Relaxed crystal structures

Ca16Cr15O42(SO6) (P-1), relaxed in r2SCAN+U:
{"group": "P-1", "cell": {"a": 10.531, "b": 10.544, "c": 10.572, "alpha": 89.85, "beta": 60.24, "gamma": 60.2}, "sites": [["Ca", "2i", 0.2283, 0.6433, 0.8925], ["Ca", "2i", 0.2299, 0.1413, 0.3951], ["Ca", "2i", 0.2348, 0.3907, 0.6421], ["Ca", "2i", 0.2355, 0.8976, 0.1486], ["Ca", "2i", 0.263, 0.606, 0.3571], ["Ca", "2i", 0.2667, 0.1047, 0.8561], ["Ca", "2i", 0.2696, 0.3538, 0.1084], ["Ca", "2i", 0.2767, 0.8535, 0.6027], ["Cr", "1a", 0, 0, 0], ["Cr", "1b", 0, 0, 0.5], ["Cr", "1c", 0, 0.5, 0], ["Cr", "1d", 0.5, 0, 0], ["Cr", "1e", 0.5, 0.5, 0], ["Cr", "1f", 0.5, 0, 0.5], ["Cr", "1g", 0, 0.5, 0.5], ["Cr", "2i", 0.0018, 0.2486, 0.2511], ["Cr", "2i", 0.0034, 0.7502, 0.2458], ["Cr", "2i", 0.495, 0.2522, 0.7531], ["Cr", "2i", 0.497, 0.7509, 0.7552], ["S", "1h", 0.5, 0.5, 0.5], ["O", "2i", 0.0193, 0.3857, 0.1378], ["O", "2i", 0.0304, 0.1342, 0.0917], ["O", "2i", 0.0312, 0.8753, 0.633], ["O", "2i", 0.0354, 0.8408, 0.3789], ["O", "2i", 0.0359, 0.3713, 0.617], ["O", "2i", 0.0411, 0.3388, 0.8758], ["O", "2i", 0.042, 0.6194, 0.589], ["O", "2i", 0.0449, 0.8722, 0.1166], ["O", "2i", 0.2476, 0.1286, 0.1666], ["O", "2i", 0.2509, 0.9077, 0.3768], ["O", "2i", 0.2539, 0.8732, 0.8343], ["O", "2i", 0.2546, 0.0884, 0.6225], ["O", "2i", 0.2552, 0.5831, 0.1186], ["O", "2i", 0.2565, 0.3701, 0.3385], ["O", "2i", 0.2562, 0.4099, 0.8752], ["O", "2i", 0.283, 0.609, 0.649], ["O", "2i", 0.4531, 0.6182, 0.3979], ["O", "2i", 0.4571, 0.1321, 0.884], ["O", "2i", 0.4572, 0.664, 0.1329], ["O", "2i", 0.457, 0.8792, 0.9155], ["O", "2i", 0.4615, 0.3891, 0.4285], ["O", "2i", 0.4667, 0.1639, 0.6262], ["O", "2i", 0.4727, 0.1215, 0.3717], ["O", "2i", 0.4731, 0.6181, 0.8642]]}

Ca16Cr15SeO48 (P-1), relaxed in r2SCAN+U:
{"group": "P-1", "cell": {"a": 10.552, "b": 10.564, "c": 10.593, "alpha": 89.82, "beta": 60.28, "gamma": 60.2}, "sites": [["Ca", "2i", 0.2234, 0.6457, 0.9001], ["Ca", "2i", 0.2312, 0.3882, 0.6464], ["Ca", "2i", 0.2342, 0.1405, 0.3906], ["Ca", "2i", 0.2341, 0.8989, 0.1465], ["Ca", "2i", 0.2585, 0.6058, 0.3547], ["Ca", "2i", 0.2665, 0.1044, 0.8565], ["Ca", "2i", 0.272, 0.8601, 0.6057], ["Ca", "2i", 0.2738, 0.3513, 0.1061], ["Cr", "1a", 0, 0, 0], ["Cr", "1b", 0, 0, 0.5], ["Cr", "1c", 0, 0.5, 0], ["Cr", "1d", 0.5, 0, 0], ["Cr", "1e", 0.5, 0.5, 0], ["Cr", "1f", 0.5, 0, 0.5], ["Cr", "1g", 0, 0.5, 0.5], ["Cr", "2i", 0.0007, 0.2495, 0.2519], ["Cr", "2i", 0.0021, 0.7503, 0.2489], ["Cr", "2i", 0.4967, 0.2517, 0.7526], ["Cr", "2i", 0.497, 0.7502, 0.7546], ["Se", "1h", 0.5, 0.5, 0.5], ["O", "2i", 0.0232, 0.3839, 0.1328], ["O", "2i", 0.0319, 0.8745, 0.6324], ["O", "2i", 0.0328, 0.1293, 0.0901], ["O", "2i", 0.0355, 0.3705, 0.615], ["O", "2i", 0.0348, 0.8445, 0.3769], ["O", "2i", 0.0384, 0.3409, 0.8766], ["O", "2i", 0.039, 0.874, 0.1171], ["O", "2i", 0.0412, 0.6188, 0.5911], ["O", "2i", 0.2477, 0.1279, 0.1653], ["O", "2i", 0.2481, 0.9106, 0.3767], ["O", "2i", 0.2544, 0.5842, 0.1208], ["O", "2i", 0.2548, 0.0908, 0.6208], ["O", "2i", 0.2549, 0.8723, 0.8356], ["O", "2i", 0.2561, 0.37, 0.3375], ["O", "2i", 0.2573, 0.4095, 0.873], ["O", "2i", 0.2702, 0.614, 0.6608], ["O", "2i", 0.4438, 0.6278, 0.3949], ["O", "2i", 0.4577, 0.1301, 0.8833], ["O", "2i", 0.4578, 0.3815, 0.4274], ["O", "2i", 0.4582, 0.667, 0.1283], ["O", "2i", 0.4599, 0.8772, 0.9148], ["O", "2i", 0.4683, 0.1623, 0.6263], ["O", "2i", 0.474, 0.6153, 0.8621], ["O", "2i", 0.4752, 0.1191, 0.3692]]}

Ca16Cr15MoO48 (P-1), relaxed in r2SCAN+U:
{"group": "P-1", "cell": {"a": 10.554, "b": 10.59, "c": 10.625, "alpha": 89.82, "beta": 60.28, "gamma": 60.3}, "sites": [["Ca", "2i", 0.2186, 0.3922, 0.647], ["Ca", "2i", 0.2261, 0.8961, 0.1444], ["Ca", "2i", 0.2313, 0.1458, 0.397], ["Ca", "2i", 0.2307, 0.6488, 0.8994], ["Ca", "2i", 0.2583, 0.867, 0.6074], ["Ca", "2i", 0.2637, 0.6107, 0.3541], ["Ca", "2i", 0.2678, 0.3535, 0.1041], ["Ca", "2i", 0.2758, 0.1005, 0.8528], ["Cr", "1a", 0, 0, 0], ["Cr", "1b", 0, 0, 0.5], ["Cr", "1c", 0, 0.5, 0], ["Cr", "1d", 0.5, 0, 0], ["Cr", "1e", 0.5, 0.5, 0], ["Cr", "1f", 0.5, 0, 0.5], ["Cr", "1g", 0, 0.5, 0.5], ["Cr", "2i", 0.0023, 0.7489, 0.2464], ["Cr", "2i", 0.0054, 0.2484, 0.2461], ["Cr", "2i", 0.4974, 0.2472, 0.2469], ["Cr", "2i", 0.498, 0.2495, 0.7537], ["Mo", "1h", 0.5, 0.5, 0.5], ["O", "2i", 0.022, 0.6299, 0.3828], ["O", "2i", 0.0271, 0.1306, 0.8852], ["O", "2i", 0.031, 0.0913, 0.6228], ["O", "2i", 0.042, 0.1162, 0.3679], ["O", "2i", 0.0417, 0.8702, 0.8323], ["O", "2i", 0.0431, 0.3666, 0.3346], ["O", "2i", 0.0432, 0.584, 0.1174], ["O", "2i", 0.0486, 0.6142, 0.8612], ["O", "2i", 0.2459, 0.3843, 0.4151], ["O", "2i", 0.2487, 0.8765, 0.9142], ["O", "2i", 0.2531, 0.6237, 0.5842], ["O", "2i", 0.2544, 0.1198, 0.0817], ["O", "2i", 0.2542, 0.3314, 0.8716], ["O", "2i", 0.2552, 0.1548, 0.6239], ["O", "2i", 0.2561, 0.6597, 0.1256], ["O", "2i", 0.2571, 0.8362, 0.3772], ["O", "2i", 0.456, 0.1312, 0.1674], ["O", "2i", 0.4586, 0.3829, 0.135], ["O", "2i", 0.4597, 0.41, 0.8727], ["O", "2i", 0.4596, 0.8737, 0.6322], ["O", "2i", 0.4617, 0.6211, 0.6633], ["O", "2i", 0.4652, 0.9158, 0.3719], ["O", "2i", 0.4693, 0.3665, 0.6134], ["O", "2i", 0.4714, 0.8693, 0.1143]]}

CaCrO3 (Pnma), relaxed in HSE06:
{"group": "Pnma", "cell": {"a": 5.35, "b": 7.391, "c": 5.254}, "sites": [["Ca", "4c", 0.0368, 0.25, 0.4939], ["Cr", "4a", 0, 0, 0], ["O", "4c", 0.4871, 0.25, 0.5651], ["O", "8d", 0.2077, 0.5341, 0.7203]]}

Ca16Cr15AsO48 (P-1), relaxed in r2SCAN+U:
{"group": "P-1", "cell": {"a": 10.534, "b": 10.572, "c": 10.581, "alpha": 60.56, "beta": 60.16, "gamma": 60.21}, "sites": [["Ca", "2i", 0.1185, 0.6441, 0.6062], ["Ca", "2i", 0.1207, 0.1451, 0.1021], ["Ca", "2i", 0.1219, 0.1042, 0.6488], ["Ca", "2i", 0.1233, 0.6109, 0.1402], ["Ca", "2i", 0.3759, 0.8579, 0.8948], ["Ca", "2i", 0.3763, 0.8987, 0.3554], ["Ca", "2i", 0.3773, 0.3553, 0.3914], ["Ca", "2i", 0.3822, 0.3933, 0.8555], ["Cr", "1a", 0, 0, 0], ["Cr", "1b", 0, 0, 0.5], ["Cr", "1c", 0, 0.5, 0], ["Cr", "1d", 0.5, 0, 0], ["Cr", "1e", 0.5, 0.5, 0], ["Cr", "1f", 0.5, 0, 0.5], ["Cr", "1g", 0, 0.5, 0.5], ["Cr", "2i", 0.248, 0.254, 0.7489], ["Cr", "2i", 0.2476, 0.751, 0.2518], ["Cr", "2i", 0.2501, 0.2503, 0.2498], ["Cr", "2i", 0.2505, 0.7501, 0.7496], ["As", "1h", 0.5, 0.5, 0.5], ["O", "2i", 0.0888, 0.1646, 0.8719], ["O", "2i", 0.0886, 0.3767, 0.1569], ["O", "2i", 0.0903, 0.8716, 0.6652], ["O", "2i", 0.0907, 0.6644, 0.3699], ["O", "2i", 0.1231, 0.626, 0.9117], ["O", "2i", 0.1237, 0.1218, 0.4153], ["O", "2i", 0.1259, 0.9147, 0.1216], ["O", "2i", 0.1355, 0.407, 0.6205], ["O", "2i", 0.156, 0.3827, 0.3631], ["O", "2i", 0.1586, 0.8832, 0.8696], ["O", "2i", 0.161, 0.866, 0.3842], ["O", "2i", 0.166, 0.3683, 0.8754], ["O", "2i", 0.3371, 0.1231, 0.1322], ["O", "2i", 0.3399, 0.6085, 0.63], ["O", "2i", 0.3425, 0.6342, 0.117], ["O", "2i", 0.3477, 0.1288, 0.6184], ["O", "2i", 0.3719, 0.8779, 0.5891], ["O", "2i", 0.3743, 0.3814, 0.0867], ["O", "2i", 0.3788, 0.0892, 0.8734], ["O", "2i", 0.3799, 0.5791, 0.38], ["O", "2i", 0.4075, 0.6273, 0.8363], ["O", "2i", 0.4092, 0.1324, 0.3353], ["O", "2i", 0.4085, 0.8429, 0.125], ["O", "2i", 0.4267, 0.3375, 0.6169]]}

Ca16Cr15VO48 (P-1), relaxed in r2SCAN+U:
{"group": "P-1", "cell": {"a": 10.528, "b": 10.575, "c": 10.586, "alpha": 60.8, "beta": 60.22, "gamma": 60.16}, "sites": [["Ca", "2i", 0.1282, 0.6073, 0.6427], ["Ca", "2i", 0.1277, 0.6474, 0.1039], ["Ca", "2i", 0.1288, 0.1017, 0.1454], ["Ca", "2i", 0.129, 0.1428, 0.6056], ["Ca", "2i", 0.37, 0.8979, 0.8539], ["Ca", "2i", 0.3715, 0.3923, 0.3561], ["Ca", "2i", 0.3709, 0.8556, 0.3954], ["Ca", "2i", 0.3732, 0.3556, 0.8923], ["Cr", "1a", 0, 0, 0], ["Cr", "1b", 0, 0, 0.5], ["Cr", "1c", 0, 0.5, 0], ["Cr", "1d", 0.5, 0, 0], ["Cr", "1e", 0.5, 0.5, 0], ["Cr", "1f", 0.5, 0, 0.5], ["Cr", "1g", 0, 0.5, 0.5], ["Cr", "2i", 0.2467, 0.2491, 0.7519], ["Cr", "2i", 0.2487, 0.2511, 0.2477], ["Cr", "2i", 0.2487, 0.7479, 0.7528], ["Cr", "2i", 0.2493, 0.7496, 0.2494], ["V", "1h", 0.5, 0.5, 0.5], ["O", "2i", 0.0872, 0.8696, 0.8845], ["O", "2i", 0.0913, 0.8813, 0.3687], ["O", "2i", 0.0939, 0.3669, 0.3819], ["O", "2i", 0.0936, 0.3848, 0.8605], ["O", "2i", 0.1247, 0.1302, 0.833], ["O", "2i", 0.1252, 0.3335, 0.1296], ["O", "2i", 0.1251, 0.6304, 0.3351], ["O", "2i", 0.131, 0.8363, 0.6247], ["O", "2i", 0.1578, 0.0865, 0.379], ["O", "2i", 0.1585, 0.3819, 0.5846], ["O", "2i", 0.1621, 0.8801, 0.0839], ["O", "2i", 0.1656, 0.5902, 0.8741], ["O", "2i", 0.3398, 0.1224, 0.915], ["O", "2i", 0.3405, 0.4147, 0.1187], ["O", "2i", 0.3407, 0.9131, 0.6254], ["O", "2i", 0.3417, 0.621, 0.4142], ["O", "2i", 0.3737, 0.6679, 0.8717], ["O", "2i", 0.3749, 0.869, 0.1655], ["O", "2i", 0.3765, 0.1584, 0.3732], ["O", "2i", 0.3779, 0.3768, 0.6586], ["O", "2i", 0.4071, 0.1249, 0.631], ["O", "2i", 0.4094, 0.1307, 0.1184], ["O", "2i", 0.4087, 0.6157, 0.1339], ["O", "2i", 0.4131, 0.6283, 0.6159]]}

Ca16Cr15WO48 (P-1), relaxed in r2SCAN+U:
{"group": "P-1", "cell": {"a": 10.554, "b": 10.595, "c": 10.631, "alpha": 89.87, "beta": 60.28, "gamma": 60.32}, "sites": [["Ca", "2i", 0.2164, 0.3931, 0.6476], ["Ca", "2i", 0.2272, 0.8958, 0.1442], ["Ca", "2i", 0.2298, 0.649, 0.9003], ["Ca", "2i", 0.2318, 0.146, 0.3966], ["Ca", "2i", 0.2597, 0.8668, 0.6075], ["Ca", "2i", 0.2642, 0.6098, 0.3527], ["Ca", "2i", 0.2671, 0.354, 0.104], ["Ca", "2i", 0.2751, 0.1014, 0.8538], ["Cr", "1a", 0, 0, 0], ["Cr", "1b", 0, 0, 0.5], ["Cr", "1c", 0, 0.5, 0], ["Cr", "1d", 0.5, 0, 0], ["Cr", "1e", 0.5, 0.5, 0], ["Cr", "1f", 0.5, 0, 0.5], ["Cr", "1g", 0, 0.5, 0.5], ["Cr", "2i", 0.0015, 0.7505, 0.2474], ["Cr", "2i", 0.0054, 0.2476, 0.247], ["Cr", "2i", 0.4978, 0.2466, 0.2463], ["Cr", "2i", 0.4984, 0.2488, 0.7532], ["W", "1h", 0.5, 0.5, 0.5], ["O", "2i", 0.0212, 0.6307, 0.3833], ["O", "2i", 0.0279, 0.1303, 0.8847], ["O", "2i", 0.0344, 0.0891, 0.6221], ["O", "2i", 0.0425, 0.3678, 0.3341], ["O", "2i", 0.0424, 0.5849, 0.1179], ["O", "2i", 0.0428, 0.8695, 0.8324], ["O", "2i", 0.0462, 0.1151, 0.3649], ["O", "2i", 0.048, 0.6142, 0.8621], ["O", "2i", 0.2459, 0.3846, 0.4144], ["O", "2i", 0.2481, 0.8772, 0.9149], ["O", "2i", 0.2531, 0.6246, 0.5828], ["O", "2i", 0.2545, 0.1195, 0.0819], ["O", "2i", 0.2542, 0.3318, 0.8723], ["O", "2i", 0.2547, 0.1556, 0.6236], ["O", "2i", 0.2552, 0.6597, 0.1268], ["O", "2i", 0.257, 0.8359, 0.3754], ["O", "2i", 0.4559, 0.1316, 0.1671], ["O", "2i", 0.46, 0.382, 0.1338], ["O", "2i", 0.4597, 0.4102, 0.8723], ["O", "2i", 0.4604, 0.6219, 0.6641], ["O", "2i", 0.4613, 0.8738, 0.6325], ["O", "2i", 0.4648, 0.9138, 0.3723], ["O", "2i", 0.4679, 0.3671, 0.6136], ["O", "2i", 0.4724, 0.869, 0.1138]]}

Ca16Cr15TeO48 (P-1), relaxed in r2SCAN+U:
{"group": "P-1", "cell": {"a": 10.57, "b": 10.605, "c": 10.625, "alpha": 89.82, "beta": 60.33, "gamma": 60.19}, "sites": [["Ca", "2i", 0.2208, 0.6478, 0.9041], ["Ca", "2i", 0.226, 0.3877, 0.6495], ["Ca", "2i", 0.2314, 0.1431, 0.3912], ["Ca", "2i", 0.2343, 0.9009, 0.1463], ["Ca", "2i", 0.2546, 0.605, 0.352], ["Ca", "2i", 0.267, 0.8674, 0.607], ["Ca", "2i", 0.2686, 0.1049, 0.8563], ["Ca", "2i", 0.2769, 0.3504, 0.1043], ["Cr", "1a", 0, 0, 0], ["Cr", "1b", 0, 0, 0.5], ["Cr", "1c", 0, 0.5, 0], ["Cr", "1d", 0.5, 0, 0], ["Cr", "1e", 0.5, 0.5, 0], ["Cr", "1f", 0.5, 0, 0.5], ["Cr", "1g", 0, 0.5, 0.5], ["Cr", "2i", 0.0018, 0.7511, 0.2475], ["Cr", "2i", 0.0036, 0.249, 0.2486], ["Cr", "2i", 0.4975, 0.7518, 0.7542], ["Cr", "2i", 0.4998, 0.7508, 0.2486], ["Te", "1h", 0.5, 0.5, 0.5], ["O", "2i", 0.0289, 0.3825, 0.1315], ["O", "2i", 0.0332, 0.8437, 0.3776], ["O", "2i", 0.0328, 0.8752, 0.6327], ["O", "2i", 0.0362, 0.3677, 0.6148], ["O", "2i", 0.0388, 0.1271, 0.0856], ["O", "2i", 0.0403, 0.3384, 0.8746], ["O", "2i", 0.0428, 0.8723, 0.1182], ["O", "2i", 0.0455, 0.616, 0.5889], ["O", "2i", 0.2477, 0.1282, 0.1657], ["O", "2i", 0.2503, 0.9125, 0.3715], ["O", "2i", 0.2541, 0.5845, 0.1218], ["O", "2i", 0.254, 0.8719, 0.8338], ["O", "2i", 0.255, 0.0917, 0.6216], ["O", "2i", 0.2556, 0.3669, 0.3351], ["O", "2i", 0.2576, 0.4109, 0.8712], ["O", "2i", 0.2583, 0.6189, 0.6704], ["O", "2i", 0.4363, 0.636, 0.3918], ["O", "2i", 0.455, 0.3745, 0.4253], ["O", "2i", 0.4579, 0.1306, 0.8846], ["O", "2i", 0.4584, 0.8795, 0.9154], ["O", "2i", 0.4602, 0.6654, 0.1236], ["O", "2i", 0.4683, 0.1635, 0.6253], ["O", "2i", 0.4747, 0.6153, 0.8602], ["O", "2i", 0.4762, 0.1149, 0.3667]]}

Ca16Cr15TaO48 (P-1), relaxed in r2SCAN+U:
{"group": "P-1", "cell": {"a": 10.56, "b": 10.597, "c": 10.625, "alpha": 89.73, "beta": 60.22, "gamma": 60.3}, "sites": [["Ca", "2i", 0.216, 0.3969, 0.6492], ["Ca", "2i", 0.2276, 0.8949, 0.144], ["Ca", "2i", 0.2289, 0.6457, 0.9009], ["Ca", "2i", 0.2316, 0.1474, 0.3935], ["Ca", "2i", 0.256, 0.8652, 0.6109], ["Ca", "2i", 0.2684, 0.608, 0.3523], ["Ca", "2i", 0.2686, 0.3532, 0.1014], ["Ca", "2i", 0.27, 0.1062, 0.8571], ["Cr", "1a", 0, 0, 0], ["Cr", "1b", 0, 0, 0.5], ["Cr", "1c", 0, 0.5, 0], ["Cr", "1d", 0.5, 0, 0], ["Cr", "1e", 0.5, 0.5, 0], ["Cr", "1f", 0.5, 0, 0.5], ["Cr", "1g", 0, 0.5, 0.5], ["Cr", "2i", 0.001, 0.2495, 0.749], ["Cr", "2i", 0.006, 0.2463, 0.2488], ["Cr", "2i", 0.4992, 0.7544, 0.7529], ["Cr", "2i", 0.4997, 0.7568, 0.2511], ["Ta", "1h", 0.5, 0.5, 0.5], ["O", "2i", 0.0231, 0.6323, 0.3823], ["O", "2i", 0.027, 0.1293, 0.879], ["O", "2i", 0.0346, 0.0888, 0.6215], ["O", "2i", 0.0383, 0.5869, 0.1202], ["O", "2i", 0.0415, 0.6158, 0.8679], ["O", "2i", 0.041, 0.8664, 0.8373], ["O", "2i", 0.0431, 0.3698, 0.3321], ["O", "2i", 0.0475, 0.1163, 0.3609], ["O", "2i", 0.2444, 0.3821, 0.4143], ["O", "2i", 0.2439, 0.6634, 0.1301], ["O", "2i", 0.2442, 0.8816, 0.9155], ["O", "2i", 0.2446, 0.1613, 0.6303], ["O", "2i", 0.2464, 0.6268, 0.5864], ["O", "2i", 0.2491, 0.8382, 0.3784], ["O", "2i", 0.256, 0.3339, 0.8759], ["O", "2i", 0.2567, 0.119, 0.081], ["O", "2i", 0.4564, 0.1328, 0.1658], ["O", "2i", 0.4599, 0.8754, 0.6335], ["O", "2i", 0.4612, 0.6232, 0.6708], ["O", "2i", 0.4611, 0.9161, 0.3689], ["O", "2i", 0.4617, 0.3815, 0.129], ["O", "2i", 0.4674, 0.4098, 0.874], ["O", "2i", 0.4701, 0.8707, 0.1151], ["O", "2i", 0.4706, 0.3601, 0.6135]]}

Ca16Cr15NbO48 (P-1), relaxed in r2SCAN+U:
{"group": "P-1", "cell": {"a": 10.576, "b": 10.592, "c": 10.612, "alpha": 61.08, "beta": 60.17, "gamma": 60.11}, "sites": [["Ca", "2i", 0.1127, 0.649, 0.6047], ["Ca", "2i", 0.1183, 0.1029, 0.6467], ["Ca", "2i", 0.1186, 0.1466, 0.105], ["Ca", "2i", 0.1202, 0.6038, 0.1459], ["Ca", "2i", 0.3733, 0.3955, 0.8623], ["Ca", "2i", 0.374, 0.8991, 0.3561], ["Ca", "2i", 0.375, 0.3516, 0.3931], ["Ca", "2i", 0.3792, 0.8546, 0.8932], ["Cr", "1a", 0, 0, 0], ["Cr", "1b", 0, 0, 0.5], ["Cr", "1c", 0, 0.5, 0], ["Cr", "1d", 0.5, 0, 0], ["Cr", "1e", 0.5, 0.5, 0], ["Cr", "1f", 0.5, 0, 0.5], ["Cr", "1g", 0, 0.5, 0.5], ["Cr", "2i", 0.2476, 0.7524, 0.7537], ["Cr", "2i", 0.2492, 0.752, 0.2453], ["Cr", "2i", 0.2504, 0.2429, 0.7532], ["Cr", "2i", 0.2513, 0.2479, 0.2481], ["Nb", "1h", 0.5, 0.5, 0.5], ["O", "2i", 0.0812, 0.1628, 0.8787], ["O", "2i", 0.0885, 0.8717, 0.6656], ["O", "2i", 0.0904, 0.6649, 0.3682], ["O", "2i", 0.0916, 0.3714, 0.1624], ["O", "2i", 0.1218, 0.9176, 0.1225], ["O", "2i", 0.1232, 0.6207, 0.9164], ["O", "2i", 0.1251, 0.1197, 0.4151], ["O", "2i", 0.129, 0.4109, 0.6195], ["O", "2i", 0.1539, 0.3821, 0.3686], ["O", "2i", 0.157, 0.3705, 0.8777], ["O", "2i", 0.1603, 0.8644, 0.385], ["O", "2i", 0.1647, 0.882, 0.8637], ["O", "2i", 0.3309, 0.6193, 0.6364], ["O", "2i", 0.3372, 0.1176, 0.1358], ["O", "2i", 0.3369, 0.6375, 0.1103], ["O", "2i", 0.3382, 0.129, 0.6212], ["O", "2i", 0.3682, 0.0903, 0.8754], ["O", "2i", 0.3759, 0.5851, 0.3704], ["O", "2i", 0.3771, 0.3771, 0.0866], ["O", "2i", 0.3784, 0.8774, 0.5843], ["O", "2i", 0.4089, 0.13, 0.3369], ["O", "2i", 0.4112, 0.834, 0.1282], ["O", "2i", 0.4127, 0.6248, 0.8322], ["O", "2i", 0.4145, 0.332, 0.6253]]}
